Relaxed structures from a DFT study of one Y atom on free-standing monolayer h-BN with a six-atom hole (one ring)

They can include metastable forms and reference structures, such as a clean host or a free molecule. Learned potentials proposed many of the starting structures, and made any amorphous part.

A slab (B33N33Y, net moment 1 μB), relaxed in r2SCAN+rVV10:
67
Lattice="14.9964 0 0 -7.4982 12.9873 0 0 0 14" pbc="T T F"
Y -0.003 0.082 0.02
N 3.751 0.722 0.031
N 6.247 0.719 0.034
N 8.744 0.719 0.033
N 11.24 0.722 0.029
B 5.008 1.444 0.034
B 7.495 1.439 0.035
B 9.983 1.444 0.031
B 2.585 1.488 0.028
B 12.406 1.488 0.024
N -0.003 2.734 0.015
N 2.499 2.883 0.025
N 4.998 2.887 0.034
N 7.495 2.885 0.036
N 9.993 2.887 0.03
N 12.492 2.883 0.02
B -1.196 3.538 0.015
B 1.19 3.538 0.018
B 3.754 3.615 0.027
B 6.248 3.61 0.033
B 8.743 3.61 0.031
B 11.237 3.615 0.023
N -1.242 5.011 0.012
N 1.236 5.011 0.014
N 3.745 5.05 0.022
N 6.245 5.052 0.028
N 8.746 5.053 0.026
N 11.246 5.05 0.018
B -2.488 5.758 0.013
B -0.003 5.751 0.011
B 2.483 5.758 0.016
B 4.993 5.776 0.023
B 7.496 5.773 0.024
B 9.998 5.776 0.019
N -2.504 7.211 0.01
N -0.003 7.204 0.01
N 2.498 7.211 0.014
N 4.996 7.218 0.018
N 7.496 7.217 0.018
N 9.995 7.218 0.015
B -1.252 7.934 0.01
B 1.247 7.934 0.012
B 6.243 7.933 0.017
B 8.748 7.933 0.015
B -3.755 7.955 0.012
B 3.75 7.955 0.016
N -3.775 9.405 0.013
N -1.258 9.38 0.013
N 1.253 9.38 0.015
N 3.77 9.405 0.016
N 6.248 9.384 0.015
N 8.743 9.384 0.013
B 7.496 10.021 0.012
B -2.516 10.108 0.016
B -0.003 10.098 0.017
B 2.511 10.108 0.018
B -5.029 10.186 0.015
B 5.023 10.186 0.017
N -0.003 11.544 0.024
N -5.117 11.615 0.019
N -2.534 11.55 0.023
N 2.528 11.55 0.023
N 5.111 11.615 0.021
B -3.834 12.245 0.025
B 3.829 12.245 0.025
B -1.269 12.258 0.027
B 1.264 12.258 0.027

A slab (B33N33Y, net moment 1 μB), relaxed in r2SCAN+rVV10:
67
Lattice="14.9964 0 0 -7.4982 12.9873 0 0 0 14" pbc="T T F"
N 3.759 0.713 6.966
N 6.25 0.715 6.973
N 8.738 0.715 6.99
N 11.222 0.701 7.008
B 5.008 1.441 6.969
B 7.487 1.44 6.984
B 9.947 1.45 7.005
B 2.575 1.475 6.972
B 12.171 1.635 7.022
N -0.012 2.786 7.002
N 2.499 2.875 6.975
N 4.998 2.882 6.971
N 7.494 2.884 6.989
N 9.988 2.891 7.016
N 12.503 2.923 7.034
B 1.19 3.546 6.989
B -1.159 3.582 7.017
B 3.75 3.611 6.972
B 6.243 3.61 6.979
B 8.73 3.617 7.003
B 11.215 3.649 7.026
N -1.236 5.039 7.013
N 1.247 5.023 6.987
N 3.75 5.048 6.972
N 6.247 5.048 6.979
N 8.747 5.051 7.002
N 11.249 5.062 7.021
B -2.477 5.771 7.014
B 0.014 5.763 6.997
B 2.492 5.762 6.977
B 4.997 5.778 6.972
B 7.493 5.775 6.987
B 9.994 5.781 7.008
N -2.491 7.212 7.002
N 0.011 7.211 6.989
N 2.51 7.214 6.973
N 5.006 7.217 6.969
N 7.502 7.209 6.981
N 10.005 7.209 6.998
B -3.744 7.942 6.995
B -1.237 7.934 6.99
B 1.262 7.934 6.977
B 6.256 7.945 6.972
B 8.752 7.928 6.986
B 3.765 7.955 6.969
N -3.752 9.385 6.983
N -1.243 9.377 6.98
N 1.264 9.378 6.973
N 3.783 9.403 6.968
N 6.276 9.383 6.97
N 8.755 9.357 6.978
B -5.013 10.131 6.977
B -2.5 10.097 6.978
B 0.011 10.093 6.975
B 2.525 10.097 6.972
B 7.521 10.102 6.974
B 5.053 10.179 6.971
N -2.511 11.541 6.97
N 0.007 11.54 6.974
N 2.526 11.543 6.979
N -5.066 11.573 6.971
N 5.102 11.616 6.978
B -3.798 12.236 6.969
B 1.267 12.247 6.98
B 3.831 12.203 6.986
B -1.256 12.254 6.972
Y -7.11 12.593 6.973
